Relaxed surfaces of HgAu3 (P-3m1)

Miller indices refer to the conventional cell with roughly a = 2.9 Å, c = 9.8 Å. A slab's termination, or an adsorbate's site, needn't be the most stable one. Unless it was free, the lattice is the bulk crystal's, which may come from another functional.

A (10-11) slab (18 Au and 6 Hg atoms), relaxed in r2SCAN with the first 8 atoms held:
24
Lattice="2.9878 0 0 1.4939 9.9545 0 0 0 28.1926" pbc="T T F"
Au 2.988 5.086 12.107
Au 1.494 2.623 12.337
Au 2.988 0.16 12.568
Hg 1.494 7.264 13.587
Au 1.494 4.413 14.606
Au 2.988 1.951 14.836
Au 2.988 9.442 15.066
Hg 2.988 6.591 16.085
Hg 1.51 8.475 7.19
Au 2.994 6.018 7.311
Au 1.496 3.628 7.46
Au 2.984 1.223 7.775
Au 1.496 5.618 9.739
Au 2.988 3.147 9.921
Au 1.49 0.672 10.17
Hg 2.993 7.919 10.587
Au 2.993 3.934 17.032
Au 1.494 1.376 17.22
Au 1.492 8.757 17.383
Au 1.499 3.243 19.369
Au 2.986 0.773 19.64
Hg 1.482 5.954 19.816
Au 2.983 8.365 19.791
Hg 2.988 2.672 21.958

A (10-11) slab (36 Au and 12 Hg atoms), relaxed in r2SCAN with the first 18 atoms held:
48
Lattice="5.9757 0 0 1.4939 9.9545 0 0 0 29.2116" pbc="T T F"
Hg 1.494 8.609 12.107
Hg 4.482 8.609 12.107
Au 1.494 5.758 13.126
Au 4.482 5.758 13.126
Au 2.988 3.296 13.357
Au 5.976 3.296 13.357
Au 1.494 0.833 13.587
Au 4.482 0.833 13.587
Hg 2.988 7.937 14.606
Hg 5.976 7.937 14.606
Au 2.988 5.086 15.625
Au 5.976 5.086 15.625
Au 1.494 2.623 15.855
Au 4.482 2.623 15.855
Au 2.988 0.16 16.085
Au 5.976 0.16 16.085
Hg 1.494 7.264 17.104
Hg 4.482 7.264 17.104
Hg 6.013 2.522 6.381
Au 1.502 6.839 8.416
Au 4.485 6.831 8.408
Hg 2.995 9.251 8.39
Hg 5.981 9.253 8.378
Au 2.991 4.457 8.571
Au 5.984 4.464 8.568
Au 1.541 2.007 8.839
Au 4.452 2.011 8.834
Au 5.978 6.448 10.807
Au 2.993 6.454 10.812
Au 1.493 3.875 10.982
Au 4.489 3.878 10.977
Au 2.994 1.318 11.182
Au 5.978 1.317 11.155
Au 4.476 4.601 18.03
Au 1.491 4.602 18.057
Au 2.981 2.041 18.235
Au 5.977 2.043 18.23
Au 2.986 9.425 18.405
Au 5.97 9.419 18.4
Au 3.018 3.907 20.378
Au 5.929 3.912 20.373
Au 1.486 1.455 20.644
Au 4.479 1.462 20.641
Hg 2.982 6.62 20.834
Hg 5.969 6.622 20.821
Au 1.486 9.034 20.795
Au 4.478 9.042 20.804
Hg 1.456 3.397 22.83

A (10-10) slab (18 Au and 6 Hg atoms), relaxed in r2SCAN with the first 10 atoms held:
24
Lattice="2.9878 0 0 0 9.6123 0 0 0 28.8828" pbc="T T F"
Au 1.494 2.488 11.423
Au 0 7.124 12.285
Hg 1.494 0 13.148
Au 1.494 4.806 13.148
Au 0 2.488 14.01
Au 1.494 7.124 14.873
Hg 0 0 15.735
Au 0 4.806 15.735
Au 1.494 2.488 16.598
Au 0 7.124 17.46
Hg 1.494 0.543 7.223
Au 0 7.639 7.516
Au 1.494 5.242 8.077
Au 0 2.839 8.306
Au 1.494 7.432 9.946
Hg 0 0.353 10.183
Au 0 4.783 10.55
Au 1.494 4.83 18.333
Hg 1.494 9.259 18.7
Au 0 2.181 18.937
Au 1.494 6.773 20.576
Au 0 4.371 20.805
Au 1.494 1.974 21.367
Hg 0 9.069 21.659

A (0001) slab (12 Au and 4 Hg atoms), relaxed in r2SCAN:
16
Lattice="2.9878 0 0 0 5.1751 0 0 0 33.4446" pbc="T T F"
Hg 0 0.053 7.181
Au 0 1.757 9.608
Au 1.494 4.265 9.591
Au 0 0.001 11.905
Au 1.494 2.584 11.948
Au 1.494 0.852 14.239
Au 0 3.458 14.247
Hg 0 0.002 16.731
Hg 1.494 2.586 16.713
Au 0 1.736 19.206
Au 1.494 4.305 19.197
Au 0 0.004 21.496
Au 1.494 2.586 21.539
Au 1.494 0.83 23.837
Au 0 3.498 23.853
Hg 1.494 2.535 26.264

A (10-12) slab (21 Au and 7 Hg atoms), relaxed in r2SCAN with the first 12 atoms held:
28
Lattice="2.9878 0 0 0 10.9168 0 0 0 29.8289" pbc="T T F"
Au 1.494 3.005 11.667
Hg 0 8.464 11.667
Au 0 5.455 12.006
Au 1.494 10.245 13.606
Au 0 1.779 13.945
Hg 1.494 7.237 13.945
Au 1.494 4.229 14.284
Au 0 9.019 15.884
Au 1.494 0.552 16.223
Hg 0 6.01 16.223
Au 0 3.002 16.563
Au 1.494 7.792 18.162
Hg 0 2.694 6.727
Au 1.494 5.215 7.334
Au 0 7.57 7.648
Hg 1.494 9.926 8.086
Au 1.494 1.498 9.201
Au 0 4.034 9.475
Au 1.494 6.642 9.911
Au 0 0.41 11.382
Au 0 10.344 18.401
Au 1.494 2.02 18.773
Hg 1.494 4.785 19.081
Au 0 7.009 20.474
Au 1.494 9.35 20.708
Au 0 0.785 20.876
Au 1.494 5.384 22.124
Hg 0 3.025 22.402
